Relaxed structures from a DFT study of an O vacancy holding one H in amorphous In-Ga-Zn oxide (In:Ga:Zn = 4:1:1)

They can include metastable forms and reference structures, such as a clean host or a free molecule. Learned potentials proposed many of the starting structures, and made any amorphous part.

A periodic cell (Ga12HIn48O101Zn12, charge +1), relaxed in r2SCAN:
174
Lattice="13.0452 0 0 0 13.0452 0 0 0 13.0452" pbc="T T T"
O 3.25 8.401 0.132
H 9.777 2.345 0.174
O 9.883 5.421 0.341
Ga 2.607 12.641 0.353
O 7.284 3.461 0.49
O 5.394 6.02 0.46
O 7.632 8.062 0.515
O 0.819 9.664 0.531
In 12.656 11.497 0.51
O 12.344 4.266 0.576
O 0.307 6.862 0.584
O 8.555 11.189 0.743
O 6.038 10.007 0.757
In 6.578 12.142 0.758
O 2.559 1.391 0.909
O 10.856 8.227 1.017
In 4.072 10.09 1.29
Zn 10.758 0.819 1.382
O 12.622 1.617 1.447
O 2.225 4.32 1.386
In 4.299 4.478 1.485
In 11.509 6.211 1.523
O 4.514 12.228 1.577
O 7.529 0.852 1.672
In 8.749 4.301 1.698
In 1.628 8.049 1.827
Zn 6.432 6.927 1.86
O 1.617 12.091 1.928
In 7.998 9.624 1.986
Ga 12.351 3.33 2.224
O 10.517 3.474 2.54
O 11.937 11.112 2.451
Ga 6.489 2.103 2.583
O 4.787 2.75 2.569
In 1.362 1.039 2.681
O 7.849 5.822 2.724
O 2.449 6.505 2.897
O 2.98 9.461 2.908
O 12.822 5.208 2.99
In 11.324 9.078 2.954
O 10.123 0.629 3.146
Ga 1.612 4.792 3.086
Zn 1.035 10.646 3.051
O 7.018 11.261 3.143
O 5.186 5.546 3.217
O 6.882 8.297 3.221
O 7.695 3.322 3.379
O 10.724 6.892 3.399
O 0.303 8.781 3.356
O 0.71 2.923 3.463
In 4.516 12.773 3.523
O 9.339 9.284 3.606
In 8.228 12.876 3.711
O 6.17 0.864 4.031
In 8.717 7.154 4.101
Ga 6.639 4.803 4.159
In 11.399 12.225 4.216
O 0.126 0.234 4.272
O 2.968 0.903 4.284
In 9.711 2.801 4.335
In 3.759 6.48 4.504
In 6.17 9.756 4.515
Zn 3.88 2.865 4.593
O 2.692 4.492 4.583
O 4.479 11.065 4.699
In 11.902 5.761 4.791
Ga 3.194 9.574 4.901
O 1.62 10.765 5.002
O 4.709 8.29 5.119
O 11.599 10.189 5.071
Zn 13.027 2.364 5.23
O 9.529 12.01 5.246
O 8.438 1.407 5.288
O 10.189 4.665 5.287
O 7.233 6.103 5.336
O 5.717 3.565 5.353
O 2.206 8.068 5.627
In 1.632 12.777 5.644
O 11.16 2.078 5.668
In 0.311 9.107 5.673
In 9.589 9.937 5.712
In 6.534 1.646 6.027
O 12.193 7.416 5.971
O 13.044 4.376 6.08
O 9.183 7.834 6.091
O 7.465 10.096 6.107
O 6.052 12.687 6.628
O 0.911 1.419 6.677
O 3.465 2.887 6.691
In 2.007 4.457 6.715
O 3.833 5.764 6.723
Zn 4.438 11.744 6.676
In 9.795 0.816 6.828
O 3.708 9.957 6.949
In 11.02 3.835 7.093
In 7.446 7.081 7.137
O 11.616 12.847 7.227
In 3.742 7.826 7.278
Ga 7.327 11.521 7.258
In 5.17 4.191 7.431
O 2.819 12.565 7.418
In 10.794 7.507 7.471
Zn 2.716 1.544 7.826
O 9.391 2.692 7.798
O 0.217 10.182 7.777
O 6.569 2.61 7.853
O 10.224 9.573 7.977
O 8.575 12.651 7.966
Ga 12.752 1.046 8.135
O 10.205 5.565 8.125
O 5.667 7.792 8.255
O 6.92 5.346 8.392
O 12.154 2.76 8.494
In 2.443 10.544 8.466
In 11.444 11.279 8.613
O 2.331 8.141 8.805
O 1.878 4.642 8.889
O 12.4 7.215 8.857
O 7.251 10.521 8.888
O 8.232 7.755 9.003
In 8.436 3.952 9.103
O 1.372 1.444 9.235
Zn 0.241 8.93 9.21
O 4.368 3.012 9.273
Zn 5.59 9.492 9.285
Ga 8.822 9.489 9.435
Ga 5.926 2.057 9.505
O 6.027 0.272 9.674
O 4.191 10.692 9.695
In 1.309 6.514 9.774
Ga 6.62 6.786 9.823
O 12.282 12.915 9.753
In 0.396 3.268 10.023
In 11.116 5.884 10.01
O 9.753 11.159 10.026
In 7.912 12.392 9.994
O 1.407 10.889 10.225
O 5.117 5.714 10.548
O 7.114 2.996 10.646
O 9.965 4.222 10.557
In 1.323 12.921 10.552
In 3.434 4.17 10.677
O 12.917 5.183 10.855
O 0.753 8.265 10.981
O 5.828 8.352 11.026
In 4.817 12.183 11.025
Zn 11.07 0.622 11.184
O 7.721 6.033 11.183
O 9.001 0.605 11.259
O 10.798 7.394 11.325
O 8.604 9.245 11.371
O 3.248 0.436 11.467
O 12.199 2.198 11.509
O 2.579 5.982 11.481
O 6.694 11.294 11.597
O 1.728 3.251 11.689
In 2.055 9.668 11.83
In 6.399 4.629 11.99
In 4.348 7.095 11.999
O 11.749 10.345 12.002
Ga 6.884 9.422 12.179
In 9.817 10.994 12.172
In 10.82 3.603 12.305
In 7.708 1.714 12.441
In 9.056 7.2 12.354
O 5.836 0.717 12.546
O 4.541 3.614 12.477
In 12.269 8.4 12.459
O 0.854 12.844 12.544
O 3.373 11.107 12.6
Zn 4.127 1.759 12.754
Zn 0.725 1.861 12.837
In 1.1 5.065 12.764
O 10.97 12.725 12.937

A periodic cell (Ga12HIn48O101Zn12, charge +1), relaxed in HSE06:
174
Lattice="13.0452 0 0 0 13.0452 0 0 0 13.0452" pbc="T T T"
O 3.255 8.405 0.122
H 9.786 2.371 0.165
Ga 2.575 12.64 0.331
O 9.888 5.423 0.367
O 7.319 3.468 0.461
O 5.395 6.016 0.469
O 7.654 8.073 0.519
O 0.816 9.658 0.535
In 12.645 11.488 0.507
O 12.348 4.267 0.577
O 0.317 6.853 0.592
O 8.532 11.164 0.713
O 6.034 10.005 0.756
In 6.575 12.14 0.759
O 2.542 1.38 0.905
O 10.893 8.211 1.034
In 4.071 10.096 1.278
Zn 10.758 0.818 1.378
O 12.615 1.621 1.442
O 2.245 4.356 1.389
In 4.314 4.473 1.486
In 11.516 6.209 1.531
O 4.531 12.213 1.594
O 7.517 0.84 1.69
In 8.752 4.293 1.704
In 1.627 8.05 1.831
Zn 6.458 6.925 1.859
O 1.59 12.097 1.906
In 7.996 9.629 1.992
Ga 12.343 3.328 2.224
O 11.928 11.097 2.44
Ga 6.491 2.086 2.608
O 4.801 2.752 2.561
O 10.507 3.453 2.551
In 1.343 1.03 2.675
O 7.855 5.811 2.735
O 2.425 6.522 2.926
In 11.329 9.069 2.95
O 2.977 9.47 2.888
O 12.815 5.197 2.999
Zn 1.038 10.642 3.037
O 10.117 0.597 3.138
Ga 1.609 4.801 3.084
O 5.181 5.539 3.228
O 6.897 8.3 3.229
O 7.043 11.247 3.156
O 7.691 3.321 3.383
O 10.722 6.877 3.408
O 0.299 8.78 3.351
O 0.7 2.91 3.456
In 4.51 12.763 3.526
O 9.35 9.268 3.592
In 8.233 12.868 3.714
O 6.157 0.85 4.046
In 8.721 7.151 4.103
Ga 6.637 4.803 4.165
In 11.388 12.206 4.194
O 0.113 0.206 4.258
O 2.955 0.879 4.269
In 9.709 2.808 4.349
In 3.757 6.478 4.5
In 6.173 9.75 4.517
Zn 3.873 2.877 4.597
O 2.683 4.497 4.581
O 4.486 11.055 4.692
In 11.902 5.757 4.795
Ga 3.192 9.568 4.891
O 1.619 10.756 4.99
O 4.698 8.29 5.094
O 11.594 10.179 5.069
Zn 13.02 2.37 5.24
O 9.534 11.998 5.235
O 8.437 1.405 5.288
O 10.209 4.654 5.299
O 7.25 6.095 5.342
O 5.71 3.554 5.356
O 2.203 8.078 5.632
In 1.615 12.76 5.619
O 11.146 2.085 5.678
In 0.311 9.104 5.655
In 9.583 9.931 5.689
In 6.534 1.634 6.025
O 12.202 7.413 5.966
O 0.01 4.378 6.082
O 9.182 7.838 6.096
O 7.471 10.117 6.092
O 6.046 12.687 6.644
O 0.881 1.374 6.672
O 3.435 2.896 6.701
In 2.007 4.477 6.721
O 3.834 5.766 6.716
Zn 4.435 11.736 6.667
In 9.782 0.839 6.842
O 3.703 9.945 6.945
In 11.024 3.84 7.104
In 7.456 7.057 7.148
In 3.737 7.826 7.273
Ga 7.333 11.529 7.254
O 11.573 12.865 7.262
In 5.159 4.18 7.428
O 2.802 12.55 7.383
In 10.812 7.52 7.462
Zn 2.665 1.519 7.782
O 6.548 2.603 7.83
O 9.393 2.716 7.816
O 0.212 10.199 7.786
O 10.225 9.569 7.988
O 8.562 12.673 7.968
Ga 12.735 1.042 8.149
O 10.242 5.585 8.126
O 5.661 7.785 8.245
O 6.933 5.34 8.404
O 12.17 2.769 8.491
In 2.457 10.55 8.459
In 11.435 11.28 8.606
O 2.331 8.131 8.8
O 1.871 4.66 8.885
O 12.405 7.228 8.86
O 7.263 10.531 8.88
O 8.209 7.762 9.004
In 8.454 3.973 9.125
O 1.365 1.436 9.238
Zn 0.269 8.927 9.202
O 4.405 3.078 9.283
Zn 5.602 9.49 9.285
Ga 8.818 9.493 9.431
Ga 5.938 2.083 9.496
O 4.223 10.735 9.647
O 6.041 0.305 9.708
In 1.319 6.517 9.785
Ga 6.618 6.792 9.829
O 12.288 12.901 9.754
In 0.405 3.275 10.019
In 11.14 5.904 10.009
O 9.751 11.168 10.028
In 7.911 12.399 9.993
O 1.451 10.886 10.225
In 1.32 12.909 10.543
O 7.126 3.014 10.637
O 9.979 4.26 10.565
O 5.124 5.729 10.573
In 3.441 4.183 10.693
O 12.931 5.188 10.846
O 0.758 8.268 10.99
O 5.828 8.36 11.035
In 4.819 12.191 11.011
Zn 11.073 0.623 11.192
O 7.713 6.042 11.198
O 8.984 0.617 11.26
O 10.802 7.373 11.355
O 8.605 9.246 11.363
O 3.243 0.416 11.474
O 12.195 2.215 11.498
O 2.588 5.983 11.486
O 6.681 11.298 11.589
O 1.73 3.266 11.681
In 2.042 9.667 11.848
In 6.401 4.633 11.99
In 4.358 7.097 12.014
O 11.734 10.324 12.031
Ga 6.892 9.434 12.18
In 9.815 10.983 12.166
In 10.825 3.618 12.302
In 7.689 1.719 12.423
In 9.053 7.188 12.355
O 4.55 3.611 12.48
In 12.274 8.387 12.466
O 0.832 12.837 12.523
O 5.841 0.716 12.563
O 3.357 11.106 12.607
Zn 4.126 1.751 12.767
Zn 0.711 1.861 12.828
In 1.104 5.067 12.765
O 10.961 12.711 12.933

A periodic cell (Ga12HIn48O101Zn12, net moment 1 μB), relaxed in r2SCAN:
174
Lattice="13.0452 0 0 0 13.0452 0 0 0 13.0452" pbc="T T T"
O 3.28 8.381 0.124
Ga 2.572 12.633 0.326
O 5.402 5.994 0.424
O 9.861 5.485 0.492
O 7.65 8.017 0.511
O 0.846 9.668 0.518
In 12.652 11.494 0.535
O 12.283 4.251 0.639
O 0.326 6.848 0.594
O 8.563 11.16 0.73
O 6.055 9.956 0.759
In 6.58 12.09 0.786
O 2.603 1.363 0.895
O 6.448 3.513 1.045
H 10.207 2.527 1.057
O 10.925 8.275 1.06
Zn 10.764 0.97 1.304
In 4.095 10.075 1.303
O 2.306 4.361 1.38
O 12.72 1.604 1.512
In 8.435 4.25 1.497
In 4.422 4.326 1.476
O 7.493 0.859 1.589
In 11.526 6.24 1.551
O 4.563 12.182 1.626
In 1.648 8.063 1.816
Zn 6.41 6.904 1.857
O 1.616 12.089 1.915
In 8.047 9.587 1.968
Ga 12.433 3.307 2.289
Ga 6.429 2.171 2.499
O 11.951 11.137 2.477
In 1.457 1.03 2.712
O 7.869 5.805 2.727
O 4.636 2.636 2.798
O 2.432 6.554 2.95
O 3.009 9.471 2.925
O 12.86 5.18 2.999
In 11.377 9.107 2.985
O 10.167 0.701 3.133
Ga 1.688 4.808 3.081
Zn 1.103 10.665 3.078
O 7.087 11.255 3.117
O 5.232 5.535 3.211
O 6.916 8.283 3.208
O 7.841 3.27 3.331
O 10.796 6.919 3.441
O 0.359 8.824 3.37
O 0.854 2.931 3.487
In 4.573 12.817 3.539
O 9.372 9.277 3.601
In 8.255 12.919 3.672
O 6.269 0.87 3.99
Ga 6.745 4.825 4.122
In 8.773 7.15 4.086
In 9.87 2.732 4.162
In 11.446 12.262 4.218
O 0.169 0.263 4.311
O 2.984 0.829 4.345
In 3.817 6.499 4.487
In 6.22 9.767 4.491
Zn 3.884 2.886 4.623
O 2.725 4.553 4.618
O 4.538 11.082 4.708
In 11.978 5.765 4.809
Ga 3.253 9.603 4.907
O 1.684 10.808 5.033
O 10.243 4.614 5.13
O 4.755 8.312 5.111
O 11.636 10.206 5.086
Zn 0.031 2.387 5.237
O 9.564 12.03 5.199
O 8.52 1.441 5.264
O 5.856 3.602 5.312
O 7.298 6.118 5.34
O 11.201 2.085 5.688
O 2.265 8.13 5.664
In 0.373 9.156 5.689
In 9.614 9.963 5.687
In 1.67 12.815 5.717
In 6.616 1.671 5.976
O 12.31 7.428 5.958
O 0.023 4.378 6.093
O 9.248 7.853 6.071
O 7.505 10.103 6.09
O 6.112 12.707 6.593
O 0.978 1.485 6.706
O 3.541 2.934 6.68
In 2.039 4.459 6.722
O 3.883 5.799 6.719
Zn 4.472 11.801 6.667
In 9.812 0.832 6.821
O 3.812 9.991 7.001
In 10.96 3.841 7.053
In 7.559 7.056 7.157
Ga 7.35 11.517 7.247
O 11.648 12.866 7.219
In 5.277 4.267 7.278
In 3.79 7.85 7.286
In 10.893 7.579 7.423
O 2.875 12.598 7.496
O 6.425 2.573 7.83
O 9.312 2.713 7.774
O 0.249 10.213 7.771
Zn 2.828 1.629 8.007
O 10.302 5.641 7.999
O 10.241 9.594 7.955
O 8.626 12.619 7.963
Ga 12.768 1.087 8.107
O 5.724 7.755 8.257
O 6.962 5.303 8.366
O 12.092 2.769 8.477
In 2.497 10.561 8.482
In 11.441 11.296 8.602
O 2.361 8.142 8.807
O 1.887 4.637 8.887
O 12.433 7.295 8.871
O 7.259 10.481 8.864
O 8.288 7.708 9.033
In 8.383 3.86 9.207
Zn 0.299 8.995 9.246
O 1.282 1.462 9.265
Zn 5.611 9.447 9.307
Ga 5.779 1.929 9.439
O 4.089 2.612 9.352
Ga 8.839 9.456 9.436
O 6.002 0.144 9.617
In 1.32 6.523 9.773
Ga 6.591 6.712 9.817
O 4.156 10.54 9.834
O 12.227 12.914 9.774
In 11.137 5.927 9.936
O 9.752 11.113 10.025
In 7.905 12.332 9.985
In 0.253 3.259 10.074
O 1.393 10.867 10.219
O 10.054 4.242 10.433
O 5.097 5.622 10.492
In 1.261 12.901 10.539
O 6.938 2.892 10.561
In 3.369 4.119 10.583
O 12.92 5.214 10.838
O 0.782 8.261 11.001
O 5.848 8.27 11.029
In 4.809 12.122 11.046
Zn 11.025 0.607 11.205
O 7.689 5.928 11.171
O 8.977 0.517 11.279
O 3.195 0.358 11.42
O 10.818 7.329 11.378
O 8.615 9.199 11.371
O 2.564 5.939 11.467
O 12.035 2.24 11.584
O 6.699 11.232 11.594
O 1.627 3.215 11.702
In 2.111 9.652 11.819
In 6.386 4.487 12.006
In 4.34 7.014 11.987
O 11.758 10.347 12.005
Ga 6.891 9.365 12.18
In 9.825 10.991 12.17
O 4.45 3.576 12.343
In 10.644 3.668 12.349
In 9.029 7.133 12.316
In 7.602 1.601 12.42
O 5.754 0.632 12.505
In 12.287 8.401 12.466
O 0.816 12.861 12.541
Zn 4.05 1.737 12.612
O 8.54 3.396 12.631
O 3.381 11.104 12.637
Zn 0.658 1.86 12.845
In 1.089 5.036 12.783
O 10.97 12.72 12.977

A periodic cell (Ga12HIn48O101Zn12, net moment 1 μB), relaxed in HSE06:
174
Lattice="13.0452 0 0 0 13.0452 0 0 0 13.0452" pbc="T T T"
O 3.243 8.381 0.113
Ga 2.568 12.633 0.31
O 9.865 5.431 0.389
O 5.363 6.003 0.412
O 9.589 2.529 0.469
O 6.983 3.446 0.513
O 7.65 8.029 0.503
O 0.805 9.665 0.53
In 12.62 11.504 0.518
O 12.316 4.286 0.617
O 0.319 6.851 0.587
O 6.037 9.961 0.747
O 8.525 11.142 0.701
In 6.562 12.107 0.71
O 2.567 1.367 0.898
O 10.921 8.24 1.049
Zn 10.634 0.966 1.268
In 4.075 10.074 1.27
O 2.256 4.377 1.385
In 4.337 4.426 1.432
O 12.617 1.634 1.455
In 8.628 4.191 1.516
In 11.514 6.237 1.525
O 4.552 12.187 1.588
O 7.478 0.778 1.68
Zn 6.459 6.885 1.821
In 1.626 8.062 1.825
O 1.591 12.1 1.898
In 8.003 9.602 1.972
Ga 12.432 3.329 2.244
O 11.912 11.137 2.451
Ga 6.484 2.072 2.566
O 4.797 2.749 2.588
In 1.381 1.026 2.67
H 10.826 3.419 2.742
O 7.889 5.741 2.689
O 2.984 9.484 2.892
O 12.846 5.196 2.998
O 2.426 6.552 2.952
In 11.356 9.104 2.955
O 10.104 0.752 3.13
Ga 1.651 4.822 3.088
Zn 1.081 10.665 3.058
O 5.225 5.536 3.172
O 6.923 8.257 3.212
O 7.063 11.216 3.16
O 7.801 3.25 3.297
O 10.745 6.862 3.403
O 0.322 8.819 3.352
O 0.776 2.915 3.461
In 4.541 12.746 3.517
O 9.367 9.255 3.57
In 8.226 12.874 3.69
O 6.177 0.853 4.037
Ga 6.716 4.802 4.085
In 8.741 7.133 4.061
In 11.418 12.269 4.178
O 0.151 0.248 4.281
O 2.999 0.886 4.263
In 9.755 2.703 4.27
In 3.817 6.477 4.469
In 6.2 9.73 4.504
Zn 3.902 2.857 4.555
O 2.736 4.495 4.569
O 4.518 11.055 4.703
In 11.932 5.757 4.796
Ga 3.209 9.594 4.891
O 1.658 10.821 5.008
O 4.712 8.298 5.079
O 11.614 10.205 5.062
Zn 0.005 2.37 5.237
O 10.235 4.577 5.171
O 9.561 12.01 5.161
O 8.444 1.392 5.306
O 5.807 3.556 5.275
O 7.278 6.081 5.312
O 2.21 8.136 5.646
O 11.168 2.061 5.671
In 0.33 9.153 5.673
In 9.604 9.94 5.653
In 1.682 12.835 5.665
O 12.235 7.43 5.937
In 6.548 1.624 6.032
O 0.023 4.378 6.071
O 9.21 7.834 6.057
O 7.503 10.1 6.083
O 6.089 12.677 6.631
O 0.948 1.452 6.687
O 3.535 2.934 6.71
In 2.034 4.436 6.704
O 3.85 5.795 6.672
Zn 4.457 11.757 6.668
In 9.798 0.829 6.845
O 3.742 9.963 6.97
In 10.991 3.828 7.056
In 7.494 7.08 7.114
In 5.257 4.269 7.245
O 11.609 12.865 7.238
In 3.723 7.84 7.268
Ga 7.354 11.505 7.254
In 10.846 7.546 7.427
O 2.863 12.604 7.443
O 6.438 2.617 7.848
O 9.342 2.719 7.774
O 0.231 10.208 7.77
Zn 2.867 1.611 8.02
O 10.278 5.598 8.042
O 10.228 9.574 7.969
O 8.611 12.625 7.961
Ga 12.77 1.057 8.111
O 5.672 7.773 8.221
O 6.932 5.331 8.336
O 12.118 2.756 8.47
In 2.471 10.594 8.455
In 11.436 11.283 8.596
O 2.325 8.108 8.802
O 1.87 4.62 8.887
O 12.411 7.243 8.854
O 7.259 10.503 8.871
O 8.225 7.735 8.992
In 8.389 3.914 9.128
Zn 0.307 8.939 9.196
O 1.318 1.434 9.253
Zn 5.593 9.474 9.27
O 4.148 2.639 9.412
Ga 8.819 9.474 9.419
Ga 5.857 2.005 9.506
O 6.043 0.22 9.643
O 4.198 10.676 9.696
In 1.293 6.497 9.769
Ga 6.578 6.767 9.78
O 12.255 12.896 9.754
In 0.326 3.25 10.025
In 11.111 5.91 9.951
O 9.74 11.136 10.032
In 7.917 12.381 9.996
O 1.427 10.869 10.217
O 9.923 4.284 10.534
O 5.059 5.668 10.471
In 1.273 12.891 10.541
O 7.055 2.981 10.61
In 3.358 4.111 10.613
O 12.873 5.168 10.836
O 0.753 8.251 10.989
O 5.809 8.308 11.013
In 4.817 12.17 11
O 8.97 0.628 11.228
Zn 11.023 0.607 11.181
O 7.648 5.991 11.161
O 10.795 7.325 11.37
O 8.591 9.204 11.352
O 3.216 0.364 11.473
O 12.115 2.214 11.513
O 2.553 5.942 11.455
O 6.67 11.253 11.581
O 1.641 3.246 11.693
In 2.038 9.655 11.843
In 6.295 4.587 11.918
In 4.309 7.059 11.962
O 11.734 10.324 12.025
Ga 6.874 9.388 12.163
In 9.813 10.965 12.165
In 10.828 3.687 12.271
In 9.006 7.145 12.293
O 4.44 3.599 12.415
O 5.856 0.7 12.509
In 7.747 1.725 12.512
In 12.268 8.388 12.454
O 0.81 12.846 12.528
O 3.35 11.085 12.616
Zn 4.128 1.722 12.696
Zn 0.674 1.848 12.828
In 1.094 5.058 12.767
O 10.936 12.703 12.943

A periodic cell (Ga12HIn48O101Zn12, charge -1), relaxed in r2SCAN:
174
Lattice="13.0452 0 0 0 13.0452 0 0 0 13.0452" pbc="T T T"
O 3.298 8.394 0.121
O 5.403 6.006 0.442
Ga 2.582 12.635 0.353
O 9.863 5.474 0.518
O 7.655 8.036 0.51
O 0.871 9.646 0.513
In 12.672 11.441 0.491
H 10.145 2.214 0.611
O 0.336 6.821 0.593
O 12.262 4.208 0.679
O 8.576 11.148 0.707
O 6.057 9.975 0.753
In 6.597 12.105 0.795
O 2.604 1.366 0.902
O 6.408 3.535 1.101
O 10.939 8.25 1.053
Zn 10.775 0.846 1.265
In 4.1 10.088 1.311
O 2.307 4.328 1.388
O 12.685 1.57 1.509
In 4.412 4.334 1.505
In 8.416 4.279 1.547
O 7.492 0.89 1.59
In 11.538 6.204 1.573
O 4.575 12.195 1.629
In 1.657 8.046 1.82
Zn 6.393 6.924 1.876
O 1.652 12.088 1.94
In 8.049 9.6 1.974
Ga 12.223 3.246 2.372
O 11.999 11.087 2.447
Ga 6.42 2.196 2.526
In 1.409 1.044 2.708
O 7.855 5.85 2.74
O 4.61 2.618 2.828
O 2.456 6.523 2.911
O 3.016 9.46 2.924
O 12.865 5.237 3.028
In 11.38 9.075 2.982
O 10.182 0.547 3.057
Ga 1.645 4.778 3.074
Zn 1.08 10.66 3.073
O 7.103 11.272 3.107
O 5.22 5.54 3.234
O 6.899 8.312 3.208
O 7.789 3.316 3.369
O 10.785 6.93 3.45
O 0.366 8.799 3.377
O 0.781 2.936 3.478
In 4.547 12.868 3.531
O 9.374 9.285 3.605
In 8.271 12.94 3.665
O 6.275 0.873 3.995
In 10.005 2.84 4.056
Ga 6.728 4.831 4.146
In 8.775 7.156 4.109
In 11.437 12.226 4.178
O 0.155 0.228 4.304
O 2.949 0.84 4.35
In 3.789 6.504 4.489
In 6.213 9.797 4.488
Zn 3.867 2.897 4.641
O 2.695 4.556 4.617
O 4.528 11.108 4.692
In 11.977 5.783 4.829
Ga 3.252 9.609 4.901
O 1.677 10.795 5.033
O 4.752 8.322 5.111
O 11.632 10.199 5.072
O 8.579 1.5 5.184
O 10.233 4.692 5.223
O 9.562 12.039 5.232
Zn 0.035 2.42 5.255
O 5.836 3.613 5.344
O 7.282 6.141 5.346
O 11.206 2.12 5.682
O 2.267 8.119 5.654
In 0.37 9.152 5.691
In 9.612 9.968 5.695
In 1.65 12.807 5.71
In 6.683 1.706 5.955
O 12.294 7.445 5.992
O 0.027 4.399 6.119
O 9.24 7.865 6.092
O 7.498 10.123 6.089
Zn 4.48 11.822 6.647
O 6.121 12.735 6.584
O 0.97 1.479 6.702
O 3.514 2.939 6.676
In 2.034 4.484 6.729
O 3.878 5.798 6.73
In 9.824 0.838 6.762
O 3.812 10.004 6.991
In 10.94 3.847 7.066
In 7.542 7.053 7.166
Ga 7.358 11.546 7.241
O 11.65 12.872 7.219
In 5.247 4.239 7.323
In 3.795 7.858 7.279
In 10.873 7.562 7.457
O 2.877 12.603 7.484
O 6.451 2.566 7.825
O 9.311 2.697 7.783
O 0.254 10.211 7.773
Zn 2.821 1.633 7.987
O 10.247 9.598 7.965
O 8.632 12.651 7.953
Ga 12.765 1.092 8.109
O 10.271 5.634 8.061
O 5.717 7.766 8.263
O 6.953 5.304 8.381
O 12.103 2.78 8.477
In 2.505 10.573 8.479
In 11.45 11.303 8.601
O 2.36 8.14 8.797
O 1.895 4.64 8.9
O 12.428 7.28 8.895
O 7.265 10.503 8.858
O 8.276 7.725 9.026
In 8.389 3.855 9.211
Zn 0.307 8.98 9.238
O 1.301 1.466 9.257
O 4.13 2.682 9.302
Zn 5.623 9.459 9.311
Ga 5.798 1.935 9.436
Ga 8.835 9.471 9.425
O 6.005 0.15 9.614
In 1.332 6.516 9.792
Ga 6.595 6.72 9.83
O 4.162 10.547 9.838
O 12.252 12.914 9.765
In 11.141 5.89 9.97
O 9.753 11.132 10.023
In 7.924 12.364 9.985
In 0.272 3.255 10.075
O 1.409 10.879 10.219
O 10.053 4.202 10.469
O 5.103 5.634 10.508
In 1.281 12.916 10.547
O 6.943 2.899 10.56
In 3.381 4.121 10.603
O 12.934 5.204 10.857
O 0.812 8.257 10.996
O 5.854 8.283 11.032
In 4.825 12.13 11.052
O 8.986 0.589 11.248
Zn 11.027 0.607 11.189
O 7.694 5.949 11.178
O 3.219 0.379 11.402
O 10.816 7.308 11.388
O 8.625 9.191 11.359
O 2.566 5.929 11.493
O 12.072 2.222 11.554
O 6.717 11.24 11.584
O 1.645 3.197 11.707
In 2.133 9.658 11.809
In 6.407 4.492 12.032
In 4.346 7.013 11.997
O 11.79 10.275 11.953
Ga 6.903 9.375 12.181
In 9.854 10.914 12.157
O 4.469 3.576 12.348
In 9.039 7.118 12.345
In 7.63 1.624 12.445
In 10.628 3.608 12.38
O 5.776 0.64 12.505
In 12.313 8.347 12.462
O 0.839 12.841 12.549
Zn 4.059 1.738 12.629
O 3.392 11.119 12.639
O 8.445 3.489 12.654
In 1.079 4.991 12.808
Zn 0.626 1.859 12.865
O 10.996 12.626 12.899
